Relaxed surfaces of PtNi2Fe (P42/mmc)

Miller indices refer to the conventional cell with roughly a = 3.7 Å, c = 7.3 Å. A slab's termination, or an adsorbate's site, needn't be the most stable one. Unless it was free, the lattice is the bulk crystal's, which may come from another functional.

A (112) slab (10 Fe, 20 Ni and 10 Pt atoms, net moment 51.4 μB), relaxed in r2SCAN:
40
Lattice="5.1774 0 0 0 8.955 0 0 0 22.6687" pbc="T T F"
Pt 5.16 1.507 7.125
Fe 1.333 3.718 7.148
Pt 2.606 5.984 7.125
Fe 1.255 8.196 7.148
Ni 2.612 1.558 7.187
Ni 3.839 3.709 7.153
Ni 5.154 6.035 7.187
Ni 3.927 8.187 7.153
Ni 1.298 2.228 9.197
Fe 3.88 2.239 9.219
Pt 0.006 4.465 9.229
Ni 2.592 4.475 9.231
Ni 1.291 6.705 9.197
Fe 3.886 6.716 9.219
Pt 2.582 8.943 9.229
Ni 5.174 8.953 9.231
Fe 1.294 0.736 11.334
Ni 3.883 0.736 11.334
Pt 2.579 2.975 11.334
Ni 5.174 2.975 11.334
Fe 1.294 5.213 11.334
Ni 3.883 5.213 11.334
Pt 0.01 7.452 11.334
Ni 2.592 7.452 11.334
Pt 0.006 1.484 13.44
Ni 2.592 1.474 13.438
Fe 3.88 3.711 13.45
Pt 2.582 5.962 13.44
Ni 5.174 5.951 13.438
Fe 3.886 8.188 13.45
Ni 1.298 3.722 13.472
Ni 1.291 8.199 13.472
Fe 1.333 2.231 15.521
Ni 3.839 2.24 15.516
Ni 2.612 4.392 15.482
Pt 5.16 4.443 15.543
Fe 1.255 6.708 15.521
Ni 3.927 6.717 15.516
Pt 2.606 8.92 15.543
Ni 5.154 8.869 15.482

A (113) slab (24 Fe, 48 Ni and 24 Pt atoms, net moment 123.8 μB), relaxed in r2SCAN:
96
Lattice="5.1774 0 0 0 21.326 0 0 0 24.8632" pbc="T T F"
Pt 0.004 1.377 7.215
Ni 2.582 1.444 7.296
Fe 1.326 3.494 7.648
Ni 3.845 3.481 7.621
Fe 3.988 14.06 7.732
Ni 1.3 14.186 7.688
Pt 2.609 5.679 8.04
Pt 0.001 16.341 8.013
Ni 5.155 5.709 8.111
Ni 2.564 16.371 8.1
Fe 1.255 7.83 8.482
Ni 3.924 7.817 8.482
Ni 1.334 18.465 8.465
Fe 3.848 18.486 8.456
Pt 2.574 20.672 8.801
Pt 5.148 10.03 8.908
Ni 0.015 20.704 8.893
Ni 2.607 10.074 8.969
Fe 1.284 12.22 9.19
Ni 3.837 12.188 9.289
Ni 1.294 1.545 9.357
Fe 3.876 1.566 9.359
Ni 2.585 3.771 9.816
Pt 5.175 3.764 9.825
Ni 0 14.384 9.769
Pt 2.604 14.384 9.794
Ni 1.292 5.956 10.208
Fe 3.887 5.965 10.233
Fe 1.291 16.621 10.213
Ni 3.872 16.607 10.197
Ni 2.582 18.812 10.641
Pt 5.166 18.806 10.632
Pt 2.583 8.143 10.663
Ni 5.175 8.148 10.667
Ni 3.877 21.008 11.037
Fe 3.888 10.336 11.125
Ni 1.312 10.364 11.065
Fe 1.304 20.993 11.061
Pt 0.005 12.532 11.534
Pt 2.577 1.875 11.573
Ni 5.176 1.879 11.568
Ni 2.596 12.536 11.56
Fe 1.291 4.062 12.019
Ni 3.875 4.061 12.026
Ni 1.293 14.733 11.986
Fe 3.885 14.717 12.007
Pt 0.009 6.258 12.441
Ni 2.589 6.262 12.445
Ni 0 16.918 12.418
Pt 2.597 16.922 12.422
Ni 1.287 19.119 12.837
Fe 3.88 19.118 12.844
Ni 3.882 8.447 12.877
Fe 1.297 8.463 12.856
Ni 0.007 10.644 13.303
Pt 2.594 10.648 13.329
Ni 2.587 21.301 13.295
Pt 5.166 21.305 13.29
Fe 1.3 12.844 13.738
Ni 1.289 2.172 13.827
Fe 3.892 2.187 13.802
Ni 3.901 12.816 13.798
Pt 2.577 4.374 14.231
Ni 5.171 4.368 14.222
Ni 2.586 15.032 14.196
Pt 5.172 15.037 14.201
Fe 1.298 17.215 14.63
Ni 1.283 6.573 14.666
Fe 3.88 6.559 14.65
Ni 3.881 17.224 14.655
Pt 2.586 19.416 15.039
Ni 5.173 19.409 15.048
Pt 0.015 8.796 15.069
Ni 2.589 8.796 15.094
Fe 1.287 0.289 15.504
Ni 3.883 0.309 15.506
Ni 1.248 10.992 15.574
Fe 3.873 10.96 15.673
Ni 0.018 13.106 15.894
Ni 2.603 2.476 15.97
Pt 2.559 13.15 15.955
Pt 5.162 2.508 16.062
Fe 1.259 4.694 16.407
Ni 3.923 4.715 16.399
Fe 3.844 15.35 16.381
Ni 1.336 15.363 16.381
Ni 5.152 6.809 16.764
Pt 0.02 17.501 16.823
Ni 2.566 17.471 16.752
Pt 2.59 6.839 16.85
Fe 1.399 9.12 17.131
Ni 3.889 8.994 17.175
Ni 1.256 19.699 17.242
Fe 3.914 19.686 17.215
Ni 5.171 0.411 17.567
Pt 2.593 0.477 17.648

A (111) slab (20 Fe, 40 Ni and 20 Pt atoms, net moment 103.1 μB), relaxed in r2SCAN:
80
Lattice="5.1774 0 0 0 15.5034 0 0 0 26.4204" pbc="T T F"
Ni 2.601 1.63 7.232
Pt 0.002 1.662 7.183
Fe 1.263 15.043 7.817
Ni 3.917 15.067 7.801
Ni 1.387 7.248 7.908
Fe 3.793 7.251 7.867
Pt 0.012 5.157 8.315
Ni 2.566 5.195 8.376
Pt 2.617 12.953 8.359
Ni 5.157 13.004 8.412
Ni 1.307 3.011 8.874
Fe 3.884 3.034 8.914
Fe 1.339 10.794 8.975
Ni 3.833 10.778 8.968
Pt 5.173 8.675 9.446
Ni 2.579 8.69 9.492
Ni 0.001 0.896 9.585
Pt 2.586 0.864 9.607
Ni 3.89 6.444 10.119
Fe 1.279 6.446 10.158
Ni 1.3 14.197 10.172
Fe 3.885 14.206 10.197
Pt 2.582 4.272 10.769
Ni 5.172 4.275 10.771
Ni 2.594 12.037 10.779
Pt 0.007 12.052 10.796
Fe 1.291 2.15 11.388
Ni 3.883 2.14 11.414
Ni 1.288 9.89 11.366
Fe 3.875 9.898 11.353
Ni 5.176 7.745 11.942
Pt 2.594 7.736 11.952
Pt 0.006 15.488 12.008
Ni 2.592 15.493 12.031
Ni 1.292 5.587 12.584
Fe 3.885 5.588 12.581
Fe 1.291 13.341 12.628
Ni 3.881 13.343 12.631
Pt 0.002 3.436 13.21
Ni 2.585 3.436 13.21
Pt 2.591 11.188 13.21
Ni 5.176 11.188 13.21
Ni 1.292 1.286 13.837
Fe 3.885 1.285 13.839
Fe 1.291 9.035 13.792
Ni 3.881 9.033 13.789
Pt 0.006 6.888 14.412
Ni 2.592 6.883 14.39
Pt 2.594 14.64 14.468
Ni 5.176 14.631 14.478
Fe 1.291 4.723 15.032
Ni 3.883 4.733 15.007
Ni 1.288 12.486 15.054
Fe 3.875 12.478 15.067
Ni 5.172 2.597 15.65
Pt 0.007 10.324 15.625
Ni 2.594 10.339 15.642
Pt 2.582 2.6 15.651
Ni 1.3 8.179 16.248
Fe 3.885 8.17 16.223
Fe 1.279 0.426 16.262
Ni 3.89 0.429 16.302
Ni 0.001 5.977 16.836
Pt 2.586 6.009 16.814
Ni 2.579 13.686 16.929
Pt 5.173 13.701 16.974
Fe 1.339 11.582 17.446
Fe 3.884 3.839 17.506
Ni 1.307 3.862 17.546
Ni 3.833 11.598 17.452
Ni 2.566 1.678 18.044
Ni 5.157 9.373 18.008
Pt 0.012 1.716 18.105
Pt 2.617 9.423 18.061
Ni 1.387 15.128 18.513
Fe 1.263 7.333 18.604
Ni 3.917 7.309 18.62
Fe 3.793 15.125 18.554
Pt 0.002 5.21 19.237
Ni 2.601 5.242 19.188

A (001) slab (4 Fe, 8 Ni and 4 Pt atoms, net moment 20.7 μB), relaxed in r2SCAN with the first 8 atoms held:
16
Lattice="3.661 0 0 0 3.661 0 0 0 27.0067" pbc="T T F"
Pt 0 0 10.763
Ni 1.83 1.83 10.763
Fe 1.83 0 12.59
Ni 0 1.83 12.59
Pt 0 0 14.417
Ni 1.83 1.83 14.417
Ni 1.83 0 16.243
Fe 0 1.83 16.243
Pt 0 0 7.15
Ni 1.83 1.83 7.249
Ni 1.83 0 8.912
Fe 0 1.83 8.918
Pt 0 0 18.09
Ni 1.83 1.83 18.092
Ni 0 1.83 19.838
Fe 1.83 0 19.885
